Relaxed surfaces of Br13Cs12 (P2/m)

Miller indices refer to the conventional cell with roughly a = 6.0 Å, b = 8.6 Å, c = 40.1 Å, beta = 91.7°. A slab's termination, or an adsorbate's site, needn't be the most stable one. Unless it was free, the lattice is the bulk crystal's, which may come from another functional.

A (001) slab (26 Br and 24 Cs atoms), relaxed in r2SCAN+rVV10 with the first 40 atoms held:
50
Lattice="5.9682 0 0 0 8.5762 0 0 0 54.0199" pbc="T T F"
Cs 5.471 2.191 12.582
Br 2.489 4.288 12.64
Cs 5.471 6.385 12.582
Br 2.404 0 12.696
Br 5.473 0 15.58
Cs 2.49 2.167 15.642
Br 5.473 4.288 15.638
Cs 2.49 6.41 15.642
Br 2.489 0 18.647
Cs 5.473 2.139 18.642
Cs 5.473 6.437 18.642
Br 2.489 4.288 18.662
Br 5.473 0 21.662
Cs 2.489 2.144 21.667
Br 5.473 4.288 21.661
Cs 2.489 6.433 21.667
Br 2.489 0 24.682
Cs 5.473 2.144 24.68
Br 2.489 4.288 24.682
Cs 5.473 6.432 24.68
Br 5.473 0 27.697
Cs 2.489 2.144 27.698
Br 5.473 4.288 27.697
Cs 2.489 6.432 27.698
Br 2.489 0 30.715
Cs 5.473 2.144 30.714
Br 2.489 4.288 30.715
Cs 5.473 6.432 30.714
Br 5.473 0 33.73
Cs 2.489 2.144 33.732
Br 5.473 4.288 33.73
Cs 2.489 6.432 33.732
Br 2.489 0 36.75
Cs 5.474 2.144 36.745
Cs 5.474 6.433 36.745
Br 2.489 4.288 36.751
Br 5.473 0 39.765
Cs 2.489 2.139 39.771
Br 5.474 4.288 39.75
Cs 2.489 6.437 39.771
Br 5.304 0 8.382
Br 3.823 0 10.264
Br 2.487 0 42.79
Cs 5.47 2.142 42.794
Br 2.485 4.288 42.796
Cs 5.47 6.434 42.794
Br 5.465 0 45.784
Cs 2.477 2.145 45.764
Br 5.458 4.288 45.799
Cs 2.477 6.431 45.764

A (013) slab (52 Br and 48 Cs atoms), relaxed in r2SCAN+rVV10 with the first 40 atoms held:
100
Lattice="5.9682 0 0 1.3245 47.6175 0 0 0 30.9695" pbc="T T F"
Cs 5.138 37.378 12.518
Br 5.138 41.075 12.692
Cs 5.138 44.771 12.866
Br 3.814 0.85 13.041
Cs 3.814 4.546 13.215
Br 3.814 8.233 13.396
Cs 3.814 11.92 13.549
Br 2.155 23.771 13.611
Br 3.729 15.57 13.781
Cs 2.154 27.443 13.774
Br 2.154 31.142 13.974
Cs 2.154 34.841 14.146
Br 2.154 38.537 14.321
Cs 2.154 42.234 14.495
Br 2.154 45.931 14.67
Cs 0.83 2.011 14.844
Br 0.83 5.709 15.016
Cs 0.83 9.411 15.193
Br 0.83 13.143 15.339
Cs 5.14 24.855 15.407
Cs 0.828 16.85 15.563
Br 5.139 28.561 15.631
Cs 5.139 32.294 15.777
Br 5.139 35.996 15.953
Cs 5.138 39.694 16.126
Br 5.138 43.392 16.3
Cs 5.138 47.088 16.474
Br 3.814 3.167 16.649
Cs 3.814 6.863 16.824
Br 3.814 10.563 16.996
Cs 3.814 14.262 17.196
Br 2.239 26.135 17.189
Br 3.813 17.934 17.359
Cs 2.154 29.785 17.42
Br 2.155 33.472 17.574
Cs 2.154 37.159 17.755
Br 2.154 40.855 17.929
Cs 2.154 44.551 18.104
Br 0.83 0.63 18.278
Cs 0.83 4.327 18.452
Cs 5.229 21.011 8.062
Br 5.16 24.456 8.343
Cs 5.145 28.116 8.605
Br 5.14 31.704 8.741
Cs 5.139 35.399 8.938
Br 5.139 39.027 9.089
Cs 5.138 42.73 9.309
Br 5.138 46.377 9.448
Cs 3.814 2.461 9.667
Br 3.814 6.076 9.806
Br 2.243 21.55 9.767
Cs 3.815 9.742 10.022
Br 3.82 13.218 10.149
Cs 2.17 25.137 10.209
Br 2.159 28.797 10.357
Cs 2.156 32.445 10.541
Br 2.155 36.125 10.684
Cs 2.154 39.785 10.885
Br 2.154 43.492 11.044
Br 6.429 19.24 11.172
Cs 2.154 47.157 11.23
Br 0.83 3.245 11.399
Cs 0.83 6.909 11.574
Cs 0.836 14.29 11.567
Br 0.831 10.595 11.771
Cs 5.145 22.645 11.84
Br 5.145 26.35 12
Cs 5.14 30.06 12.219
Br 5.139 33.727 12.344
Br 5.061 17.545 12.361
Br 0.829 7.978 18.626
Br 0.907 24.159 18.608
Cs 0.828 11.644 18.75
Br 0.823 15.355 18.97
Cs 0.823 19.06 19.13
Br 5.138 31.11 19.199
Cs 5.132 27.415 19.403
Cs 5.138 34.795 19.396
Br 5.138 38.46 19.571
Cs 5.138 42.165 19.74
Br 5.507 22.465 19.797
Br 5.138 45.83 19.926
Cs 3.814 1.92 20.085
Br 3.813 5.58 20.286
Cs 3.812 9.26 20.429
Br 3.809 12.907 20.612
Cs 3.799 16.568 20.761
Br 2.148 28.487 20.82
Cs 2.153 31.962 20.948
Br 3.725 20.155 21.202
Br 2.154 35.629 21.163
Cs 2.154 39.244 21.303
Br 2.154 42.945 21.522
Cs 2.154 46.592 21.661
Br 0.83 2.678 21.88
Cs 0.829 6.306 22.032
Br 0.828 10.001 22.229
Cs 0.823 13.588 22.364
Br 0.808 17.248 22.626
Cs 0.739 20.694 22.907

A (113) slab (78 Br and 72 Cs atoms), relaxed in r2SCAN+rVV10 with the first 50 atoms held:
150
Lattice="10.4485 0 0 0.5353 43.0649 0 0 0 29.2663" pbc="T T F"
Cs 10.101 29.827 12.748
Cs 3.208 23.283 12.827
Br 1.452 26.58 12.812
Br 8.491 13.51 12.929
Cs 6.731 16.766 12.895
Br 4.972 20.024 12.862
Cs 3.323 3.745 13.031
Br 1.563 7 12.997
Cs 10.251 10.255 12.963
Br 5.082 0.487 13.064
Br 9.137 37.065 13.141
Cs 7.396 40.302 13.115
Cs 8.418 26.078 13.917
Br 6.676 29.315 13.89
Br 3.267 16.316 14.034
Cs 1.507 19.57 14
Br 10.196 22.829 13.967
Cs 8.547 6.549 14.136
Br 6.787 9.805 14.102
Cs 5.027 13.061 14.068
Cs 1.622 0.032 14.204
Br 10.307 3.291 14.169
Br 3.913 39.8 14.219
Cs 5.713 36.553 14.283
Br 8.491 19.125 15.141
Cs 6.735 22.384 15.111
Br 4.971 25.628 15.071
Cs 3.249 28.91 15.077
Cs 3.322 9.357 15.242
Br 1.563 12.613 15.208
Cs 10.251 15.869 15.175
Cs 6.842 2.848 15.31
Br 5.082 6.102 15.276
Br 9.137 42.668 15.348
Br 2.257 36.245 15.376
Cs 10.878 39.414 15.37
Br 1.403 33.43 15.586
Br 0.553 31.155 16.003
Br 3.267 21.917 16.241
Cs 1.526 25.171 16.219
Br 10.147 28.34 16.213
Cs 8.547 12.163 16.347
Br 6.787 15.418 16.313
Cs 5.027 18.672 16.279
Br 3.378 2.395 16.448
Cs 1.618 5.651 16.414
Br 10.306 8.907 16.381
Cs 9.155 35.675 16.512
Br 7.433 38.957 16.518
Cs 5.669 42.201 16.478
Br 4.669 28.578 8.218
Br 1.33 15.623 8.336
Cs 9.993 18.885 8.332
Br 8.257 22.111 8.263
Cs 6.447 25.345 8.26
Br 4.841 9.129 8.403
Cs 3.061 12.393 8.4
Br 8.313 2.64 8.472
Cs 6.563 5.899 8.464
Cs 2.789 31.63 8.479
Cs 10.523 42.464 8.523
Br 1.61 39.218 8.613
Br 10.031 30.938 9.328
Br 3.19 24.602 9.41
Cs 1.383 27.758 9.394
Br 10.242 11.653 9.548
Cs 8.504 14.907 9.547
Br 6.725 18.144 9.479
Cs 4.982 21.382 9.478
Br 3.299 5.156 9.618
Cs 1.569 8.411 9.615
Cs 5.052 1.914 9.688
Br 7.258 41.702 9.71
Cs 8.864 38.484 9.796
Cs 6.707 30.423 10.432
Br 1.549 20.785 10.544
Cs 10.236 23.989 10.531
Br 8.439 27.234 10.472
Cs 6.841 11.018 10.648
Br 5.072 14.293 10.61
Cs 3.323 17.516 10.584
Br 1.612 1.304 10.739
Cs 10.343 4.52 10.712
Br 8.585 7.792 10.677
Cs 3.804 41.116 10.744
Br 5.53 37.991 10.867
Br 4.831 35.249 11.073
Br 4.102 32.917 11.485
Cs 8.424 20.494 11.736
Br 6.666 23.725 11.682
Cs 4.919 26.945 11.698
Br 3.094 30.068 11.665
Br 3.257 10.759 11.825
Cs 1.496 14.005 11.8
Br 10.188 17.258 11.757
Cs 8.509 1.006 11.934
Br 6.765 4.259 11.896
Cs 5.011 7.504 11.867
Cs 2.034 37.547 11.889
Br 10.767 40.836 11.994
Cs 6.815 28.004 17.35
Cs 3.338 14.913 17.443
Br 1.582 18.16 17.415
Cs 10.288 21.424 17.366
Br 8.569 24.711 17.378
Cs 6.854 8.41 17.51
Br 5.093 11.656 17.485
Cs 10.373 1.913 17.575
Br 8.61 5.152 17.555
Br 5.701 35.248 17.604
Cs 3.995 38.505 17.639
Br 2.215 41.72 17.624
Br 3.43 27.627 18.335
Cs 5.03 24.455 18.542
Br 10.212 14.626 18.634
Cs 8.452 17.906 18.594
Br 6.738 21.148 18.578
Cs 5.025 4.896 18.727
Br 3.277 8.121 18.701
Cs 1.508 11.399 18.662
Br 6.794 1.617 18.768
Cs 2.129 35.01 18.839
Br 10.858 38.175 18.802
Cs 9.083 41.474 18.788
Cs 3.31 20.495 19.62
Br 1.643 23.731 19.627
Cs 10.678 27.049 19.583
Cs 6.783 14.004 19.695
Br 5.056 17.257 19.691
Cs 3.362 1.015 19.831
Br 1.623 4.26 19.831
Cs 10.294 7.505 19.763
Br 8.556 10.76 19.762
Br 9.248 34.493 19.95
Cs 7.419 37.642 19.876
Br 5.676 40.847 19.908
Br 8.637 31.413 20.275
Br 7.924 29.072 20.646
Cs 5.968 33.701 20.687
Cs 1.788 16.518 20.845
Br 10.484 19.775 20.838
Cs 8.846 22.994 20.784
Br 7.29 26.293 20.846
Cs 5.288 10.022 20.91
Br 3.51 13.287 20.906
Br 0.089 0.285 21.042
Cs 8.803 3.523 20.976
Br 7.02 6.788 20.973
Cs 2.4 40.094 21.031
Br 4.153 36.845 21.059

A (11-3) slab (78 Br and 72 Cs atoms), relaxed in r2SCAN+rVV10 with the first 57 atoms held:
150
Lattice="10.4485 0 0 0.9779 42.3164 0 0 0 30.1758" pbc="T T F"
Br 4.861 17.269 12.449
Cs 6.621 20.518 12.639
Br 10.147 39.57 12.709
Cs 4.768 4.621 12.835
Br 8.381 23.768 12.828
Cs 10.14 27.019 13.018
Br 6.566 7.862 13.057
Cs 8.322 11.154 13.23
Br 1.452 30.271 13.207
Br 10.085 14.408 13.421
Cs 3.208 33.524 13.393
Br 7.465 2.309 13.579
Cs 1.396 17.66 13.609
Br 4.971 36.763 13.589
Cs 6.692 40.042 13.742
Br 3.156 20.911 13.799
Br 1.341 5.078 14.002
Cs 4.916 24.161 13.988
Cs 3.082 8.311 14.185
Br 6.676 27.411 14.178
Br 4.861 11.554 14.39
Cs 8.436 30.66 14.368
Cs 6.62 14.807 14.578
Br 10.196 33.914 14.556
Br 8.381 18.056 14.769
Cs 1.526 37.156 14.762
Br 3.267 40.389 14.944
Cs 10.141 21.306 14.958
Br 1.452 24.556 15.148
Cs 8.365 5.426 15.205
Cs 3.212 27.807 15.337
Br 6.614 0.842 15.368
Br 10.086 8.704 15.357
Br 4.972 31.059 15.526
Cs 1.4 11.944 15.554
Br 3.156 15.197 15.74
Cs 6.735 34.313 15.717
Cs 4.917 18.448 15.929
Br 8.491 37.605 15.889
Br 6.676 21.699 16.118
Cs 10.289 40.847 16.112
Br 4.91 5.897 16.238
Cs 8.436 24.949 16.308
Cs 6.639 9.107 16.529
Br 10.196 28.199 16.497
Br 8.381 12.356 16.705
Cs 1.507 31.448 16.687
Cs 10.141 15.595 16.898
Br 3.267 34.687 16.881
Br 1.452 18.844 17.088
Cs 5.009 37.936 17.056
Cs 3.212 22.094 17.277
Br 6.738 41.146 17.347
Cs 1.359 6.196 17.473
Br 4.972 25.344 17.467
Br 3.156 9.438 17.696
Cs 6.731 28.594 17.656
Br 10.804 41.462 8.004
Br 1.339 22.145 8.214
Cs 3.024 25.12 8.373
Br 9.912 6.252 8.468
Cs 9.509 37.751 8.514
Cs 1.163 9.376 8.602
Br 4.74 28.392 8.557
Cs 6.395 31.472 8.676
Br 2.942 12.578 8.752
Br 8.067 34.684 8.824
Cs 4.646 15.831 8.978
Br 6.438 19.043 9.143
Cs 8.421 22.07 9.158
Cs 6.592 6.638 9.493
Br 4.653 3.22 9.599
Br 10.166 25.865 9.568
Cs 7.446 1.411 9.792
Br 8.298 9.957 9.766
Cs 1.446 28.97 9.754
Br 3.152 32.318 9.932
Cs 10.088 13.212 9.973
Cs 4.858 35.465 10.131
Br 1.367 16.429 10.16
Cs 3.053 19.767 10.15
Br 6.599 38.777 10.334
Cs 1.395 4.216 10.401
Br 10.495 40.627 10.357
Br 5.02 23.078 10.492
Cs 6.783 26.249 10.626
Br 3.203 7.26 10.654
Cs 4.929 10.539 10.885
Br 8.465 29.631 10.872
Cs 10.21 32.814 11.042
Br 6.655 13.75 11.077
Br 1.368 36.285 11.06
Cs 8.411 17.002 11.253
Br 8.368 4.222 11.594
Br 10.103 20.148 11.629
Cs 1.386 23.317 11.617
Cs 3.251 39.294 11.575
Cs 10.041 7.577 11.928
Br 3.168 26.612 11.912
Cs 4.912 29.775 12.032
Br 1.345 10.752 12.064
Br 6.632 33.091 12.25
Cs 3.1 14 12.26
Cs 8.364 36.252 12.381
Cs 4.917 12.712 17.85
Br 8.493 31.862 17.846
Cs 10.258 35.105 18.044
Br 6.666 16.053 18.08
Br 4.083 3.853 18.236
Cs 8.413 19.224 18.19
Br 1.562 38.301 18.169
Cs 3.279 41.653 18.443
Br 8.423 6.535 18.476
Br 10.184 22.525 18.49
Cs 1.494 25.697 18.453
Br 3.19 28.876 18.87
Cs 10.126 9.623 18.959
Cs 4.929 32.077 19.033
Br 1.374 13.015 19.067
Cs 3.104 16.168 19.227
Br 6.695 35.303 19.211
Br 4.823 19.586 19.493
Cs 8.443 38.514 19.451
Cs 6.541 22.729 19.61
Br 10.234 41.617 19.613
Cs 5.157 7.023 19.773
Cs 10.205 29.451 19.921
Br 3.32 2.332 20.039
Br 6.699 10.347 19.988
Br 8.538 26.101 19.958
Cs 8.392 13.52 20.13
Br 1.521 32.633 20.158
Cs 3.277 35.901 20.315
Br 10.146 16.837 20.384
Cs 1.398 19.951 20.502
Br 5.053 39.087 20.455
Cs 5.968 0.091 20.723
Br 3.18 23.703 20.937
Cs 5.177 26.82 20.936
Br 1.924 7.752 20.979
Cs 3.416 10.929 21.171
Br 6.919 30.003 21.168
Br 5.115 14.242 21.403
Cs 8.688 33.302 21.351
Cs 6.835 17.395 21.509
Br 10.428 36.437 21.543
Cs 1.763 39.671 21.732
Br 8.522 20.658 21.754
Cs 10.231 23.645 21.85
Br 2.652 0.301 21.979

A (122) slab (104 Br and 96 Cs atoms), relaxed in r2SCAN+rVV10 with the first 84 atoms held:
200
Lattice="14.6979 0 0 -3.9285 40.8086 0 0 0 30.1073" pbc="T T F"
Cs 8.058 0.953 12.718
Br 11.827 1.067 12.729
Cs 0.764 0.939 12.793
Br 4.409 1.003 12.767
Br -0.516 10.191 12.768
Cs 3.158 10.196 12.769
Br 6.832 10.19 12.768
Cs 10.507 10.195 12.77
Cs -1.768 19.409 12.775
Br 1.907 19.41 12.775
Cs 5.581 19.409 12.775
Br 9.256 19.41 12.775
Cs 0.658 28.63 12.786
Br 4.33 28.626 12.782
Cs 8.002 28.632 12.779
Br 11.679 28.611 12.779
Br 6.684 39.214 13.104
Br 5.475 37.121 13.584
Cs 0.732 6.896 13.902
Br 4.409 6.915 13.909
Cs 8.086 6.894 13.909
Br 11.758 6.9 13.906
Br -0.517 16.117 13.913
Cs 3.158 16.118 13.913
Br 6.832 16.117 13.913
Cs 10.507 16.118 13.913
Cs -1.767 25.331 13.919
Br 1.907 25.335 13.92
Cs 5.581 25.331 13.918
Br 9.256 25.336 13.92
Br -3.019 34.524 13.921
Cs 0.627 34.588 13.895
Br 4.261 34.459 13.959
Cs 8.031 34.573 13.97
Br 1.986 3.616 15.045
Cs 5.647 3.623 15.029
Br 9.335 3.559 15.034
Cs -1.78 31.249 15.043
Cs 13.022 3.616 15.064
Cs 0.735 12.824 15.05
Br 4.409 12.826 15.051
Cs 8.083 12.824 15.05
Br 11.758 12.826 15.051
Br -0.517 22.04 15.057
Cs 3.158 22.042 15.057
Br 6.832 22.04 15.057
Cs 10.507 22.042 15.057
Cs 5.595 31.242 15.079
Br 1.907 31.307 15.073
Br 9.255 31.25 15.062
Cs 3.211 0.293 16.137
Br 6.98 0.407 16.149
Cs 10.615 0.278 16.212
Br 14.26 0.342 16.186
Br 1.986 9.53 16.187
Cs 5.66 9.535 16.189
Br 9.335 9.531 16.188
Cs 13.009 9.535 16.188
Cs 0.734 18.748 16.194
Br 4.409 18.749 16.195
Cs 8.083 18.748 16.194
Br 11.758 18.749 16.195
Br -0.517 27.966 16.201
Cs 3.155 27.972 16.198
Br 6.832 27.951 16.198
Cs 10.51 27.97 16.206
Br 1.837 38.554 16.523
Br 0.629 36.461 17.003
Cs 3.239 6.234 17.328
Br 6.911 6.24 17.326
Cs 10.583 6.235 17.321
Br -0.438 6.255 17.328
Br 1.986 15.456 17.332
Cs 5.66 15.457 17.332
Br 9.335 15.456 17.332
Cs 13.009 15.457 17.332
Cs 0.734 24.671 17.338
Br 4.409 24.676 17.339
Cs 8.084 24.67 17.338
Br 11.758 24.675 17.339
Br 6.832 33.863 17.34
Cs 10.478 33.927 17.314
Br -0.586 33.799 17.378
Cs 3.184 33.913 17.39
Cs 0.924 4.929 8.241
Br 4.596 4.876 8.227
Cs 8.29 4.862 8.246
Br 11.949 4.868 8.22
Br -0.152 14.119 8.204
Cs 3.55 14.1 8.235
Br 7.198 14.117 8.205
Cs 10.898 14.097 8.236
Cs 12.661 1.542 9.285
Br 9.015 1.61 9.349
Br 1.731 1.729 9.342
Cs -1.444 29.236 9.347
Br 2.201 29.247 9.327
Br 9.547 29.259 9.345
Cs 5.332 1.619 9.38
Cs 0.744 10.885 9.398
Br 4.424 10.861 9.364
Cs 8.094 10.879 9.397
Br 11.774 10.857 9.366
Br -0.298 20.071 9.358
Cs 3.398 20.06 9.394
Br 7.051 20.071 9.359
Cs 10.747 20.06 9.395
Cs 5.902 29.273 9.383
Br -3.48 39.672 9.781
Br 10.067 37.504 10.145
Cs 5.418 7.545 10.46
Cs 12.763 7.54 10.465
Br 1.766 7.566 10.463
Br 9.117 7.555 10.453
Cs 0.573 16.779 10.471
Br 4.272 16.777 10.46
Cs 7.922 16.778 10.471
Br 11.621 16.776 10.461
Br -0.548 26.012 10.516
Cs 3.124 26.025 10.546
Br 6.798 26.022 10.513
Cs 10.468 26.023 10.545
Br 8.941 34.981 10.457
Cs 5.287 35.27 10.549
Br 1.74 35.194 10.563
Cs -1.85 35.255 10.592
Br 14.173 4.232 11.648
Br 6.835 4.268 11.636
Cs 10.501 4.275 11.615
Br 2.01 13.48 11.64
Cs 5.683 13.474 11.649
Br 9.359 13.478 11.64
Cs 13.031 13.475 11.65
Cs 0.487 22.703 11.619
Br 4.188 22.706 11.61
Cs 7.835 22.706 11.618
Br 11.536 22.706 11.61
Br -0.769 31.913 11.578
Cs 2.86 31.896 11.587
Br 6.581 31.986 11.606
Cs 3.157 4.275 11.651
Cs 10.279 31.848 11.66
Cs 0.962 3.018 18.447
Br 4.661 2.88 18.501
Cs 8.382 2.97 18.52
Br 12.01 2.953 18.529
Br -0.295 12.16 18.497
Cs 3.407 12.16 18.489
Br 7.053 12.16 18.497
Cs 10.754 12.163 18.488
Cs -1.79 21.391 18.458
Br 1.882 21.388 18.467
Cs 5.559 21.392 18.458
Br 9.231 21.386 18.467
Br -2.932 30.634 18.459
Cs 0.741 30.591 18.493
Br 4.406 30.598 18.471
Cs 8.084 30.591 18.456
Cs 9.163 40.419 19.515
Br 5.573 40.48 19.544
Cs 0.773 8.843 19.562
Br 4.443 8.844 19.595
Cs 8.117 8.841 19.561
Br 11.789 8.854 19.591
Br -0.38 18.09 19.647
Cs 3.319 18.087 19.636
Br 6.969 18.089 19.647
Cs 10.668 18.087 19.636
Cs -1.522 27.326 19.643
Cs 5.824 27.321 19.647
Br 9.476 27.3 19.644
Cs 2.026 40.404 19.559
Br 2.124 27.311 19.655
Br -1.628 40.693 19.651
Br -2.754 38.17 19.963
Br 10.793 36.003 20.326
Cs 5.34 5.592 20.724
Cs 0.494 14.806 20.713
Br 4.19 14.794 20.748
Cs 7.843 14.806 20.713
Br 11.539 14.795 20.749
Br -0.533 24.009 20.742
Cs 3.148 23.987 20.711
Br 6.818 24.005 20.744
Cs 10.497 23.981 20.709
Cs 5.91 33.247 20.728
Br 1.694 5.607 20.763
Br 9.04 5.618 20.78
Cs 12.686 5.629 20.761
Br 9.51 33.136 20.765
Cs -1.42 33.324 20.822
Br 2.227 33.256 20.758
Br 4.043 20.749 21.902
Br 11.393 20.747 21.903
Cs 0.343 20.769 21.871
Cs 7.692 20.766 21.872
Cs 10.317 29.937 21.866
Br -0.708 29.997 21.887
Cs 2.951 30.004 21.861
Br 6.646 29.99 21.881

A (123) slab (104 Br and 96 Cs atoms), relaxed in r2SCAN+rVV10 with the first 76 atoms held:
200
Lattice="14.6979 0 0 0.9183 41.6096 0 0 0 29.1371" pbc="T T F"
Br 1.907 24.078 12.411
Cs 5.581 24.074 12.409
Br 9.256 24.079 12.411
Cs 12.931 24.074 12.41
Cs 0.735 11.517 12.51
Br 4.409 11.518 12.51
Cs 8.083 11.517 12.509
Br 11.758 11.519 12.51
Cs 4.129 40.548 12.563
Cs 11.533 40.527 12.637
Br 15.179 40.593 12.616
Br 7.898 40.661 12.584
Br 6.684 37.977 12.738
Br 5.475 35.852 13.045
Cs 15.325 33.301 13.147
Br 4.261 33.168 13.2
Br 11.679 33.235 13.167
Cs 8.031 33.281 13.221
Cs 3.158 20.702 13.274
Br 6.832 20.701 13.273
Cs 10.507 20.703 13.274
Br 14.181 20.701 13.273
Br 1.986 8.14 13.372
Cs 5.66 8.145 13.374
Br 9.335 8.141 13.373
Cs 13.009 8.145 13.373
Br 9.255 29.879 14.036
Cs 12.918 29.88 14.016
Cs 0.734 17.327 14.137
Br 4.409 17.328 14.137
Cs 8.083 17.327 14.137
Br 11.758 17.328 14.137
Br 1.907 29.935 14.051
Cs 5.595 29.87 14.052
Cs 3.239 4.762 14.238
Br 6.911 4.768 14.236
Cs 10.583 4.764 14.231
Br 14.26 4.782 14.24
Cs 3.155 26.518 14.899
Br 6.832 26.498 14.897
Cs 10.51 26.516 14.906
Br 14.181 26.513 14.901
Br 1.986 13.952 15
Cs 5.66 13.953 15
Br 9.335 13.952 15
Cs 13.009 13.953 15
Br 4.488 1.345 15.086
Cs 0.8 1.41 15.085
Cs 8.175 1.4 15.121
Br 11.837 1.401 15.101
Cs 0.734 23.135 15.763
Br 4.409 23.14 15.765
Cs 8.084 23.135 15.764
Br 11.758 23.139 15.764
Cs 3.236 10.578 15.863
Br 6.911 10.58 15.864
Cs 10.586 10.578 15.863
Br 14.26 10.579 15.864
Cs 13.98 39.609 15.916
Br 3.052 39.722 15.937
Cs 6.686 39.588 15.99
Br 10.332 39.654 15.97
Br 1.837 37.038 16.092
Br 15.326 34.913 16.399
Br 6.832 32.296 16.521
Cs 10.478 32.362 16.5
Br 1.985 19.762 16.627
Cs 5.66 19.764 16.627
Br 9.334 19.761 16.627
Cs 13.009 19.763 16.628
Br 14.112 32.229 16.553
Cs 3.184 32.342 16.574
Cs 0.814 7.206 16.728
Br 4.488 7.202 16.726
Cs 8.162 7.206 16.727
Br 11.837 7.201 16.726
Br 2.283 28.339 8.167
Br 9.63 28.345 8.186
Cs 13.337 28.327 8.187
Cs 5.986 28.363 8.231
Cs 1.14 15.782 8.31
Br 4.79 15.799 8.282
Cs 8.489 15.784 8.31
Br 12.139 15.8 8.281
Cs 3.431 3.2 8.434
Br 7.091 3.21 8.403
Br 14.436 3.219 8.41
Cs 10.765 3.267 8.427
Cs 3.236 25.021 9.09
Br 6.906 25.019 9.067
Cs 10.581 25.015 9.088
Br 14.26 25.011 9.069
Br 2.06 12.455 9.166
Cs 5.733 12.466 9.193
Br 9.408 12.456 9.165
Cs 13.083 12.468 9.192
Cs 8.732 41.415 9.189
Cs 1.398 41.485 9.289
Br 5.084 41.479 9.262
Br 12.497 41.6 9.262
Br 11.222 38.707 9.465
Br 10.081 36.513 9.651
Br 8.962 33.968 9.754
Br 4.34 21.652 9.937
Br 11.688 21.651 9.937
Br 1.755 34.177 9.876
Cs 12.862 34.232 9.906
Cs 5.304 34.254 9.869
Br 6.832 9.09 10.038
Br 14.179 9.094 10.036
Cs 0.662 21.664 9.971
Cs 8.01 21.666 9.971
Cs 3.153 9.104 10.07
Cs 10.501 9.109 10.072
Cs 2.892 30.81 10.626
Br 13.962 30.824 10.623
Br 1.788 18.272 10.747
Br 9.136 18.273 10.746
Cs 10.312 30.748 10.698
Br 6.614 30.897 10.659
Br 4.238 5.712 10.847
Cs 5.438 18.269 10.753
Cs 12.787 18.269 10.753
Cs 0.539 5.701 10.85
Cs 7.884 5.696 10.854
Br 11.584 5.722 10.857
Br 4.423 27.446 11.549
Br 11.775 27.42 11.548
Cs 0.749 27.434 11.566
Cs 8.09 27.423 11.565
Cs 5.648 2.34 11.736
Cs 3.256 14.876 11.66
Br 6.931 14.881 11.653
Cs 10.604 14.877 11.66
Br 14.28 14.881 11.653
Br 1.982 2.332 11.757
Br 9.32 2.296 11.766
Cs 13.002 2.335 11.772
Cs 0.746 28.94 17.401
Br 4.412 28.948 17.38
Cs 8.091 28.945 17.365
Br 11.772 28.984 17.371
Cs 3.139 16.404 17.477
Br 6.813 16.399 17.484
Cs 10.488 16.403 17.478
Br 14.161 16.399 17.485
Br 1.971 3.834 17.588
Cs 5.646 3.846 17.571
Br 9.317 3.86 17.589
Cs 13.002 3.857 17.572
Br 2.157 25.568 18.29
Cs 5.856 25.579 18.287
Br 9.508 25.559 18.28
Cs 13.208 25.584 18.283
Cs 10.781 0.532 18.439
Cs 0.957 13.011 18.384
Br 4.606 13.008 18.39
Cs 8.306 13.011 18.384
Br 11.956 13.007 18.391
Br 14.478 0.383 18.478
Cs 3.502 0.47 18.511
Br 7.131 0.456 18.514
Cs 3.241 22.176 19.067
Br 6.913 22.186 19.101
Cs 10.591 22.171 19.065
Br 14.261 22.19 19.1
Br 2.055 9.628 19.2
Cs 5.732 9.617 19.166
Br 9.405 9.629 19.2
Cs 13.083 9.614 19.166
Cs 9.149 38.658 19.231
Cs 2.009 38.635 19.268
Br 5.558 38.713 19.261
Br 13.049 38.922 19.383
Br 11.93 36.376 19.486
Br 10.789 34.183 19.672
Cs 5.915 31.405 19.848
Cs 0.661 18.814 19.944
Cs 8.01 18.812 19.945
Br 9.514 31.29 19.875
Br 2.229 31.411 19.876
Cs 13.279 31.475 19.948
Cs 3.158 6.26 20.047
Cs 10.511 6.265 20.049
Br 4.334 18.825 19.971
Br 11.684 18.824 19.972
Br 6.833 6.269 20.068
Br 14.186 6.261 20.07
Cs 10.328 28.013 20.71
Cs 2.964 28.08 20.703
Br 6.657 28.061 20.727
Br 14.002 28.07 20.734
Cs 5.254 15.498 20.827
Cs 12.603 15.496 20.827
Cs 0.409 2.917 20.906
Br 1.605 15.481 20.855
Br 8.954 15.48 20.856
Br 4.112 2.941 20.97
Br 11.463 2.935 20.951
Cs 7.756 2.953 20.951
